Relaxed structures from a DFT study of interstitial H near the interface of SiO2 on 4H-SiC(1-100)

They can include metastable forms and reference structures, such as a clean host or a free molecule. Learned potentials proposed many of the starting structures, and made any amorphous part.

A periodic cell (C80H5O69Si112, charge -1), relaxed in r2SCAN:
266
Lattice="12.3112 0 0 0 10.0772 0 -0.1149 0.7693 25.09" pbc="T T T"
Si 7.634 5.169 0.195
Si 4.537 5.282 0.174
C 7.769 7.073 0.203
C 1.498 7.189 0.236
C 4.614 7.196 0.153
H 3.044 10.031 0.16
Si 1.487 5.299 0.315
Si 10.759 5.149 0.353
C 10.751 7.041 0.371
Si 6.106 2.695 1.133
Si 3.036 2.787 1.121
C 9.164 4.546 1.128
C 6.084 4.58 1.05
Si 3.064 7.77 1.133
Si 6.173 7.777 1.056
C 6.182 9.66 1.146
Si 9.195 2.701 1.223
Si 12.303 2.656 1.157
C -0.002 4.543 1.173
C 3.043 4.682 1.181
Si 9.223 7.765 1.199
Si 12.288 7.767 1.185
C 3.053 9.638 1.186
C 12.239 9.645 1.18
C 9.203 9.66 1.168
Si 1.504 0.2 2.032
Si 4.607 0.209 2.012
C 1.536 2.093 2.022
C 4.562 2.107 1.995
Si 7.676 0.195 2.087
Si 10.732 0.192 2.095
C 7.644 2.092 2.061
C 10.751 2.088 2.067
Si 6.119 5.223 2.878
Si 9.19 5.22 2.919
C 3.062 7.145 2.917
C 6.16 7.122 2.85
C 9.217 7.116 2.946
C 12.293 7.109 2.94
Si 12.291 5.208 2.952
Si 3.054 5.257 2.95
Si 1.522 2.709 3.816
Si 4.579 2.712 3.797
Si 7.661 2.711 3.828
Si 10.75 2.709 3.835
C 1.519 4.601 3.839
C 4.594 4.604 3.803
C 7.655 4.601 3.8
C 10.735 4.599 3.816
Si 7.674 7.746 3.816
Si 10.756 7.743 3.842
Si 1.521 7.758 3.828
Si 4.613 7.762 3.786
C 1.499 9.644 3.797
C 4.615 9.649 3.779
C 7.681 9.632 3.838
C 10.743 9.63 3.847
Si -0.021 0.19 4.726
Si 3.057 0.172 4.667
Si 6.133 0.191 4.709
Si 9.213 0.185 4.739
C 3.053 2.079 4.689
C 6.123 2.088 4.682
C 9.208 2.085 4.717
C 12.287 2.09 4.703
Si 1.507 5.233 5.618
Si 4.601 5.234 5.585
Si 7.668 5.239 5.589
Si 10.742 5.239 5.601
C 1.511 7.119 5.604
C 4.614 7.121 5.568
C 7.675 7.129 5.592
C 10.754 7.128 5.613
C 3.056 9.591 6.391
Si 3.049 2.713 6.47
Si 6.137 2.714 6.453
Si 9.215 2.709 6.498
Si 12.275 2.719 6.48
C 3.059 4.607 6.492
C 6.135 4.602 6.463
C 9.21 4.601 6.485
C 12.267 4.608 6.497
Si 3.066 7.742 6.462
Si -0.017 7.767 6.51
Si 6.136 7.768 6.479
Si 9.215 7.756 6.496
C -0.009 9.648 6.492
C 6.129 9.648 6.472
C 9.221 9.641 6.512
C 1.49 2.108 7.344
C 4.607 2.103 7.312
C 7.67 2.085 7.357
C 10.755 2.094 7.4
Si 1.597 10.286 7.389
Si 4.519 10.28 7.363
Si 7.664 10.265 7.373
Si 10.775 10.269 7.399
Si 6.136 5.24 8.234
Si 3.059 5.24 8.283
Si 9.213 5.233 8.269
Si 12.259 5.243 8.283
C -0.032 7.125 8.299
C 3.067 7.13 8.273
C 6.152 7.122 8.251
C 9.218 7.127 8.276
Si 1.478 2.743 9.11
Si 4.614 2.75 9.061
Si 7.667 2.704 9.128
C 7.661 4.594 9.105
C 4.671 9.574 9.124
Si 10.758 2.711 9.192
C 1.485 4.617 9.154
C 4.623 4.622 9.171
C 10.731 4.605 9.218
Si 1.523 7.741 9.185
Si 4.627 7.728 9.167
Si 7.678 7.756 9.158
Si 10.743 7.757 9.193
C 1.435 9.587 9.171
C 7.688 9.639 9.158
C 10.76 9.643 9.191
Si 3.058 0.392 9.283
C 3.059 2.127 9.883
C 6.108 2.068 9.966
C 9.201 2.079 10.033
Si 6.13 10.254 10.015
Si 9.222 10.271 10.05
C -0.006 2.097 10.115
Si -0.013 10.26 10.109
Si 1.494 5.22 10.936
Si 7.649 5.226 10.853
C 7.687 7.125 10.947
Si 4.647 5.204 10.999
Si 10.723 5.251 11.027
C 1.547 7.108 10.977
C 4.657 7.097 10.967
C 10.725 7.144 11.01
H 3.096 9.729 11.133
Si 3.043 2.638 11.613
Si 6.069 2.654 11.721
Si 9.213 2.677 11.805
C 3.036 4.534 11.764
C 9.124 4.554 11.788
Si -0.012 7.752 11.83
Si 6.179 7.791 11.84
C 6.148 9.663 11.793
C 9.228 9.684 11.848
Si -0.011 2.736 11.93
C 6.208 4.531 11.871
C -0.044 4.633 11.941
Si 3.128 7.612 11.898
Si 9.184 7.807 11.884
C -0.012 9.615 11.924
C 3.096 9.425 12.191
C 4.523 2.041 12.607
C 7.609 2.103 12.646
C 1.61 2.01 12.655
C 10.738 2.073 12.732
Si 7.662 10.314 12.688
Si 1.533 10.197 12.813
Si 4.66 10.239 12.789
Si 10.761 10.275 12.811
O 8.695 4.931 13.164
O 3.33 6.803 13.321
O -0.044 7.087 13.339
Si 7.15 4.434 13.53
Si 2.983 5.231 13.486
O 6.389 7.484 13.476
O 8.981 7.544 13.522
Si 0.081 5.484 13.627
H 10.672 2.472 13.753
O 7.308 2.822 13.902
O 2.128 2.498 13.95
Si 3.772 2.709 14.139
O 1.548 5.174 14.226
O 7.642 9.706 14.21
H 4.857 9.902 14.213
Si 7.662 8.076 14.344
O 4.012 4.327 14.368
O 1.547 9.835 14.396
O 10.796 9.798 14.389
O 11.358 5.092 14.809
O 6.645 5.111 14.878
O 4.162 2.015 15.525
O 2.749 7.781 15.754
Si 1.681 9.013 15.769
O 7.623 7.791 15.942
Si 11.145 9.395 15.92
O 0.173 8.477 16.065
Si 11.292 4.686 16.37
Si 6.066 5.161 16.38
O 5.033 6.417 16.438
O 10.98 3.097 16.459
O 9.908 8.675 16.634
O 11.476 0.614 16.813
Si 3.957 7.546 16.824
Si 4.155 2.827 16.927
O 2.212 10.066 16.896
O 5.44 3.781 16.951
O 2.913 3.853 17.085
O 10.066 5.447 17.083
O 4.598 9.044 17.106
O 0.401 4.934 17.154
O 7.354 5.271 17.311
Si 8.46 8.338 17.256
Si 11.66 2.036 17.473
O 0.898 2.427 17.719
Si 1.495 3.931 17.836
Si 3.572 10.149 17.785
O 4.134 1.585 17.979
Si 8.751 5.525 18.026
O 7.732 9.627 17.977
O 3.232 7.117 18.217
O 8.636 7.134 18.367
O 11 2.153 18.937
O 8.867 4.352 19.162
O 3.244 9.585 19.272
O 1.788 4.339 19.372
Si 8.001 10.191 19.508
Si 3.347 7.99 19.58
O 9.578 9.782 19.612
O 7.875 1.774 19.797
O 4.83 7.705 20.147
Si 8.547 3.236 20.331
O 11.697 8.155 20.338
Si 11.269 2.159 20.536
O 2.089 7.578 20.482
O 7.001 9.301 20.483
Si 10.667 9.367 20.732
Si 1.195 4.34 20.875
O 0.191 3.078 21.015
O 11.532 10.713 21.03
O 9.894 2.782 21.115
O 0.371 5.733 21.069
Si 0.607 7.34 21.076
Si 6.11 8.041 21.074
O 6.95 6.662 21.244
O 7.777 4.166 21.453
O 2.432 4.15 21.939
O 9.673 8.967 21.932
Si 7.811 5.637 22.174
O 9.252 6.418 22.351
O 5.479 8.321 22.527
O 0.615 7.909 22.574
Si 9.378 7.889 23.068
O 2.938 8.967 23.11
Si 2.745 4.516 23.489
Si 1.408 8.798 23.648
Si 4.476 8.928 23.617
O 4.098 5.425 23.747
O 7.319 5.466 23.719
O 0.773 10.313 23.675
O 4.98 10.491 23.722
O 7.657 0.906 23.843
O 10.499 0.88 23.872
O 1.461 5.432 23.9
O 7.998 8.237 23.893
H 10.703 5.502 24.033
O 10.654 8.134 24.042
Si 6.182 1.119 24.547
Si 11.985 1.045 24.559
Si 9.078 1.212 24.594
O 2.862 3.267 24.558
O 5.968 2.729 24.738
O -0.09 2.665 24.759
O 9.087 2.835 24.807

A periodic cell (C80H5O69Si112, net moment 1 μB), relaxed in r2SCAN:
266
Lattice="12.3112 0 0 0 10.0772 0 -0.1149 0.7693 25.09" pbc="T T T"
Si 7.633 5.169 0.19
Si 4.537 5.281 0.169
C 7.769 7.073 0.203
C 1.498 7.187 0.235
C 4.613 7.195 0.153
H 3.044 10.032 0.165
Si 10.76 5.148 0.349
Si 1.488 5.297 0.311
C 10.75 7.04 0.37
Si 6.105 2.696 1.132
Si 3.036 2.787 1.119
C 9.163 4.546 1.128
C 6.083 4.58 1.052
Si 3.064 7.768 1.127
Si 6.172 7.776 1.051
Si 9.194 2.702 1.22
Si 12.304 2.656 1.155
C -0.001 4.542 1.174
C 3.043 4.681 1.182
Si 9.222 7.764 1.195
Si 12.289 7.766 1.181
C 3.052 9.636 1.19
C 12.241 9.644 1.185
C 6.178 9.66 1.151
C 9.202 9.659 1.169
Si 1.506 0.2 2.033
Si 4.604 0.209 2.013
C 1.537 2.093 2.027
C 4.561 2.107 1.999
Si 7.676 0.195 2.081
Si 10.731 0.192 2.088
C 7.643 2.091 2.062
C 10.751 2.087 2.068
Si 6.119 5.223 2.874
Si 9.19 5.219 2.914
Si 12.291 5.207 2.948
Si 3.054 5.257 2.946
C 3.062 7.145 2.917
C 6.158 7.122 2.852
C 9.216 7.115 2.947
C 12.294 7.108 2.941
Si 1.521 2.712 3.812
Si 4.58 2.715 3.794
Si 7.662 2.712 3.823
Si 10.748 2.71 3.83
C 1.52 4.602 3.841
C 4.594 4.606 3.805
C 7.654 4.6 3.8
C 10.735 4.598 3.816
Si 7.674 7.742 3.81
Si 10.756 7.739 3.836
Si 1.521 7.754 3.823
Si 4.613 7.759 3.781
C 1.504 9.642 3.81
C 4.608 9.648 3.792
C 7.681 9.63 3.837
C 10.741 9.627 3.845
Si 3.056 0.185 4.68
Si 6.138 0.193 4.696
Si 9.212 0.187 4.733
Si 12.284 0.191 4.712
C 3.052 2.085 4.695
C 6.123 2.088 4.685
C 9.208 2.085 4.717
C 12.287 2.089 4.705
Si 1.51 5.233 5.616
Si 4.599 5.234 5.582
Si 7.668 5.234 5.585
Si 10.742 5.234 5.597
C 1.516 7.125 5.608
C 4.609 7.128 5.571
C 7.676 7.125 5.591
C 10.754 7.123 5.612
C 3.054 9.623 6.447
Si 3.049 2.713 6.467
Si 6.139 2.714 6.452
Si 9.215 2.711 6.493
Si 12.275 2.717 6.478
C 3.059 4.605 6.496
C 6.131 4.602 6.466
C 9.21 4.601 6.485
C 12.271 4.606 6.499
Si 3.066 7.746 6.474
Si -0.023 7.753 6.506
Si 6.141 7.755 6.474
Si 9.215 7.751 6.494
C -0.03 9.639 6.483
C 6.147 9.64 6.463
C 9.22 9.638 6.508
C 4.604 2.091 7.318
Si 4.594 10.27 7.326
C 1.494 2.094 7.35
C 7.67 2.085 7.358
C 10.755 2.094 7.4
Si 1.518 10.273 7.351
Si 7.676 10.268 7.374
Si 10.761 10.271 7.399
Si 6.137 5.239 8.235
Si 3.06 5.236 8.282
Si 9.214 5.233 8.269
Si 12.259 5.241 8.284
C -0.029 7.128 8.3
C 3.069 7.128 8.274
C 6.151 7.126 8.252
C 9.219 7.127 8.276
Si 1.472 2.743 9.112
Si 7.67 2.709 9.128
Si 4.622 2.751 9.062
C 7.662 4.596 9.105
C 1.457 9.609 9.14
C 4.653 9.596 9.098
Si 10.755 2.715 9.191
C 1.487 4.615 9.154
C 4.622 4.621 9.171
C 10.732 4.607 9.218
Si 1.528 7.735 9.179
Si 4.623 7.724 9.162
Si 7.681 7.753 9.16
Si 10.741 7.754 9.196
C 7.685 9.639 9.155
C 10.765 9.643 9.189
Si 3.062 0.361 9.426
C 3.06 2.125 9.878
C 6.11 2.074 9.966
C 9.202 2.08 10.033
Si 6.134 10.267 10.013
C -0.005 2.102 10.114
Si -0.015 10.273 10.108
Si 9.224 10.273 10.054
Si 1.492 5.223 10.937
Si 7.651 5.227 10.855
C 7.687 7.126 10.945
Si 4.65 5.207 11
Si 10.723 5.253 11.03
C 1.547 7.118 10.97
C 4.658 7.107 10.961
C 10.725 7.146 11.011
H 3.097 9.728 11.152
Si 3.044 2.645 11.619
Si 6.071 2.661 11.725
Si 9.215 2.679 11.808
C 3.037 4.538 11.76
C 9.124 4.555 11.79
Si -0.014 7.753 11.833
Si 6.182 7.791 11.842
C 6.144 9.664 11.782
C 9.23 9.685 11.845
Si -0.011 2.742 11.935
C 6.208 4.536 11.871
C -0.042 4.639 11.942
Si 3.129 7.608 11.902
Si 9.183 7.807 11.888
C -0.005 9.617 11.912
C 3.098 9.422 12.216
C 4.523 2.043 12.605
C 7.609 2.105 12.644
C 1.611 2.012 12.654
C 10.74 2.074 12.731
Si 7.664 10.316 12.686
Si 1.528 10.201 12.828
Si 4.669 10.245 12.799
Si 10.761 10.276 12.811
O 8.696 4.933 13.163
O 3.334 6.799 13.316
O -0.036 7.091 13.338
Si 7.152 4.438 13.538
Si 2.985 5.228 13.49
O 6.385 7.488 13.472
O 8.976 7.546 13.521
Si 0.081 5.487 13.635
H 10.674 2.471 13.755
O 2.132 2.503 13.945
O 7.305 2.823 13.898
Si 3.776 2.709 14.146
O 1.55 5.174 14.224
O 7.635 9.707 14.202
H 4.873 9.908 14.22
Si 7.658 8.076 14.35
O 4.019 4.327 14.362
O 1.54 9.837 14.402
O 10.804 9.788 14.378
O 11.356 5.095 14.809
O 6.643 5.117 14.879
O 4.167 2.013 15.526
O 2.749 7.782 15.749
Si 1.678 9.011 15.78
O 7.617 7.795 15.943
Si 11.144 9.393 15.92
O 0.17 8.472 16.062
Si 11.29 4.687 16.374
Si 6.066 5.165 16.387
O 5.029 6.418 16.434
O 10.978 3.099 16.455
O 9.9 8.678 16.623
O 11.478 0.619 16.796
Si 3.956 7.548 16.826
Si 4.157 2.826 16.933
O 5.441 3.781 16.947
O 2.209 10.065 16.902
O 2.913 3.852 17.076
O 0.404 4.936 17.147
O 10.065 5.451 17.082
O 4.595 9.046 17.104
O 7.356 5.276 17.309
Si 8.457 8.341 17.26
Si 11.66 2.037 17.469
O 0.898 2.428 17.711
Si 1.496 3.931 17.832
Si 3.571 10.148 17.792
O 4.132 1.584 17.981
Si 8.752 5.527 18.029
O 7.729 9.631 17.975
O 3.229 7.119 18.216
O 8.636 7.137 18.367
O 11 2.145 18.933
O 8.867 4.353 19.162
O 3.245 9.583 19.277
O 1.791 4.338 19.367
Si 7.999 10.193 19.508
Si 3.345 7.987 19.584
O 9.575 9.778 19.61
O 7.876 1.775 19.797
O 4.827 7.7 20.15
Si 8.548 3.235 20.33
O 11.692 8.15 20.339
Si 11.269 2.155 20.532
O 2.087 7.576 20.485
O 6.999 9.302 20.482
Si 10.665 9.365 20.73
Si 1.195 4.335 20.87
O 0.194 3.072 21.009
O 11.53 10.709 21.03
O 9.897 2.781 21.112
O 0.371 5.728 21.069
Si 0.603 7.335 21.074
Si 6.111 8.041 21.071
O 6.953 6.663 21.245
O 7.779 4.164 21.455
O 2.431 4.145 21.937
O 9.671 8.969 21.934
Si 7.811 5.635 22.172
O 9.252 6.415 22.36
O 5.484 8.322 22.528
O 0.611 7.902 22.575
Si 9.378 7.889 23.066
O 2.937 8.963 23.109
Si 2.744 4.511 23.484
Si 1.407 8.794 23.642
Si 4.475 8.926 23.611
O 4.097 5.421 23.748
O 7.315 5.464 23.719
O 0.775 10.311 23.679
O 4.974 10.49 23.728
O 7.653 0.904 23.848
O 10.501 0.878 23.877
O 1.461 5.427 23.901
O 7.999 8.241 23.898
H 10.706 5.496 24.031
O 10.653 8.135 24.043
Si 6.177 1.119 24.546
Si 11.988 1.044 24.557
Si 9.076 1.211 24.591
O 2.862 3.265 24.561
O 5.964 2.729 24.742
O -0.088 2.663 24.762
O 9.086 2.834 24.808

A periodic cell (C80H5O69Si112, charge +1), relaxed in r2SCAN:
266
Lattice="12.3112 0 0 0 10.0772 0 -0.1149 0.7693 25.09" pbc="T T T"
C 4.614 7.199 0.15
Si 7.633 5.174 0.182
Si 4.538 5.286 0.165
C 7.77 7.079 0.201
C 1.5 7.191 0.233
H 3.045 10.038 0.166
Si 10.761 5.152 0.343
Si 1.49 5.301 0.305
C 10.751 7.044 0.368
Si 6.172 7.781 1.045
Si 6.106 2.702 1.129
Si 3.037 2.793 1.114
C 6.085 4.586 1.051
C 9.164 4.551 1.126
Si 3.066 7.771 1.119
Si -0.006 2.661 1.151
Si 9.195 2.707 1.217
C 0 4.546 1.172
C 3.045 4.686 1.181
Si 9.223 7.768 1.191
Si 12.291 7.77 1.174
C 3.053 9.64 1.191
C 12.243 9.648 1.186
C 6.178 9.665 1.153
C 9.203 9.663 1.171
Si 1.507 0.205 2.028
Si 4.604 0.214 2.009
C 1.538 2.098 2.027
C 4.562 2.112 2
Si 7.676 0.2 2.077
Si 10.732 0.196 2.084
C 7.644 2.096 2.063
C 10.753 2.091 2.068
Si 6.12 5.227 2.867
Si 9.191 5.222 2.908
Si 12.292 5.212 2.941
Si 3.055 5.262 2.939
C 3.063 7.15 2.915
C 6.158 7.127 2.851
C 9.217 7.119 2.947
C 12.295 7.113 2.94
Si 1.521 2.719 3.806
Si 4.582 2.722 3.788
Si 7.663 2.717 3.819
Si 10.749 2.715 3.825
C 1.521 4.608 3.84
C 4.595 4.612 3.804
C 7.654 4.605 3.799
C 10.737 4.602 3.815
Si 7.674 7.745 3.804
Si 10.757 7.742 3.83
Si 1.522 7.757 3.814
Si 4.614 7.763 3.773
C 1.508 9.646 3.815
C 7.68 9.633 3.84
C 10.742 9.631 3.848
C 4.606 9.652 3.798
Si 3.057 0.197 4.677
Si 6.138 0.199 4.69
Si 9.212 0.193 4.727
Si 12.284 0.196 4.704
C -0.022 2.093 4.706
C 3.053 2.092 4.695
C 6.123 2.092 4.687
C 9.209 2.09 4.716
Si 1.512 5.237 5.609
Si 4.598 5.238 5.576
Si 7.669 5.237 5.579
Si 10.742 5.235 5.591
C 1.519 7.133 5.607
C 4.607 7.136 5.571
C 7.677 7.128 5.591
C 10.754 7.126 5.612
Si 6.14 2.719 6.448
Si 3.05 2.722 6.458
Si 9.215 2.716 6.487
Si 12.275 2.722 6.473
C 3.06 4.609 6.494
C 6.129 4.606 6.466
C 9.211 4.605 6.484
C 12.275 4.61 6.499
Si -0.024 7.747 6.5
Si 3.067 7.749 6.473
Si 6.143 7.75 6.469
Si 9.216 7.752 6.49
C 3.054 9.644 6.469
C 6.15 9.639 6.47
C 9.219 9.641 6.506
C 12.276 9.636 6.487
C 4.6 2.092 7.321
Si 1.493 10.278 7.322
Si 4.616 10.277 7.302
C 1.5 2.093 7.353
C 7.67 2.09 7.357
C 10.756 2.098 7.398
Si 7.682 10.274 7.373
Si 10.752 10.277 7.396
Si 6.136 5.238 8.232
Si 3.061 5.231 8.277
Si 9.214 5.237 8.263
Si 12.262 5.24 8.281
C -0.024 7.133 8.3
C 3.07 7.126 8.27
C 6.148 7.131 8.253
C 9.219 7.131 8.274
Si 1.464 2.736 9.113
Si 4.63 2.741 9.064
Si 7.675 2.716 9.124
C 7.663 4.603 9.104
C 1.492 9.633 9.142
C 4.612 9.625 9.103
Si 10.751 2.723 9.186
C 1.493 4.608 9.153
C 4.618 4.613 9.17
C 10.733 4.613 9.216
Si 1.534 7.73 9.169
Si 4.62 7.721 9.152
Si 7.684 7.754 9.16
Si 10.739 7.754 9.194
C 7.681 9.642 9.154
C 10.766 9.645 9.182
Si 3.05 0.305 9.649
C 3.059 2.094 9.884
C 6.114 2.081 9.968
C 9.203 2.084 10.03
Si 6.141 10.282 10.013
C -0.008 2.108 10.113
Si -0.026 10.286 10.098
Si 9.224 10.278 10.054
Si 1.491 5.222 10.933
Si 7.655 5.232 10.855
C 7.69 7.131 10.944
Si 4.659 5.208 10.997
Si 10.724 5.257 11.027
C 1.547 7.123 10.962
C 4.664 7.113 10.954
C 10.726 7.149 11.006
H 3.471 9.554 11.083
Si 3.051 2.662 11.627
Si 6.079 2.672 11.729
Si 9.22 2.686 11.806
C 3.042 4.548 11.754
C 9.128 4.561 11.788
Si -0.017 7.753 11.829
Si 6.191 7.793 11.846
C 6.147 9.669 11.779
C 9.237 9.689 11.841
Si -0.012 2.753 11.936
C 6.213 4.544 11.87
C -0.04 4.645 11.938
Si 3.13 7.59 11.889
Si 9.186 7.811 11.889
C -0.001 9.619 11.888
C 3.135 9.439 12.136
C 1.616 2.024 12.648
C 4.528 2.053 12.607
C 7.615 2.11 12.642
C 10.744 2.081 12.728
Si 7.676 10.321 12.685
Si 1.541 10.213 12.762
Si 4.692 10.261 12.815
Si 10.768 10.284 12.807
O 8.702 4.939 13.159
O 3.327 6.811 13.309
O -0.033 7.095 13.33
Si 7.16 4.444 13.544
Si 2.986 5.235 13.493
O 6.388 7.494 13.472
O 8.979 7.553 13.518
Si 0.078 5.491 13.638
H 10.678 2.473 13.753
O 2.135 2.494 13.944
O 7.309 2.827 13.894
Si 3.779 2.716 14.157
O 1.551 5.175 14.216
O 7.632 9.711 14.196
H 4.845 9.897 14.233
O 1.655 9.756 14.303
O 4.021 4.334 14.357
Si 7.664 8.08 14.356
O 10.828 9.799 14.367
O 11.358 5.094 14.806
O 6.645 5.122 14.877
O 4.188 2.018 15.524
O 2.775 7.752 15.75
Si 1.725 8.996 15.733
O 7.632 7.801 15.944
Si 11.167 9.398 15.913
O 0.206 8.492 16.006
Si 11.311 4.684 16.378
Si 6.091 5.158 16.398
O 5.052 6.405 16.449
O 10.998 3.097 16.453
O 9.924 8.672 16.604
O 11.499 0.619 16.792
Si 3.973 7.529 16.841
O 2.249 10.083 16.823
Si 4.182 2.821 16.942
O 5.471 3.769 16.948
O 2.939 3.847 17.079
O 0.434 4.932 17.129
O 10.097 5.456 17.091
O 4.609 9.029 17.106
O 7.394 5.269 17.296
Si 8.482 8.346 17.26
Si 11.679 2.036 17.471
O 0.919 2.425 17.705
Si 1.517 3.928 17.831
Si 3.579 10.141 17.769
O 4.154 1.57 17.974
Si 8.78 5.53 18.035
O 7.753 9.637 17.966
O 3.238 7.101 18.224
O 8.658 7.141 18.363
O 11.018 2.143 18.932
O 8.888 4.359 19.167
O 3.203 9.578 19.24
O 1.8 4.34 19.365
Si 8.013 10.2 19.504
Si 3.338 7.99 19.581
O 9.588 9.781 19.606
O 7.888 1.78 19.791
O 4.825 7.734 20.148
Si 8.561 3.239 20.331
O 11.693 8.147 20.34
Si 11.281 2.153 20.534
O 2.088 7.576 20.489
O 7.01 9.308 20.473
Si 10.672 9.367 20.73
Si 1.202 4.335 20.868
O 0.207 3.069 21.01
O 11.54 10.708 21.034
O 9.908 2.78 21.113
O 0.375 5.725 21.068
Si 0.604 7.331 21.074
Si 6.116 8.053 21.065
O 6.95 6.669 21.238
O 7.787 4.169 21.452
O 2.44 4.147 21.934
O 9.674 8.977 21.934
Si 7.81 5.641 22.165
O 9.249 6.423 22.36
O 5.495 8.333 22.527
O 0.61 7.9 22.576
Si 9.378 7.896 23.063
O 2.939 8.963 23.106
Si 2.749 4.512 23.478
Si 1.408 8.796 23.635
Si 4.478 8.931 23.604
O 4.1 5.423 23.748
O 7.313 5.471 23.715
O 0.778 10.313 23.68
O 4.969 10.497 23.732
O 7.652 0.908 23.85
O 10.502 0.88 23.88
O 1.465 5.426 23.9
O 8.002 8.252 23.901
H 10.707 5.497 24.026
O 10.654 8.141 24.043
Si 6.176 1.125 24.543
Si 11.991 1.047 24.553
Si 9.077 1.215 24.587
O 2.865 3.268 24.561
O 5.964 2.734 24.742
O -0.085 2.666 24.763
O 9.087 2.837 24.808
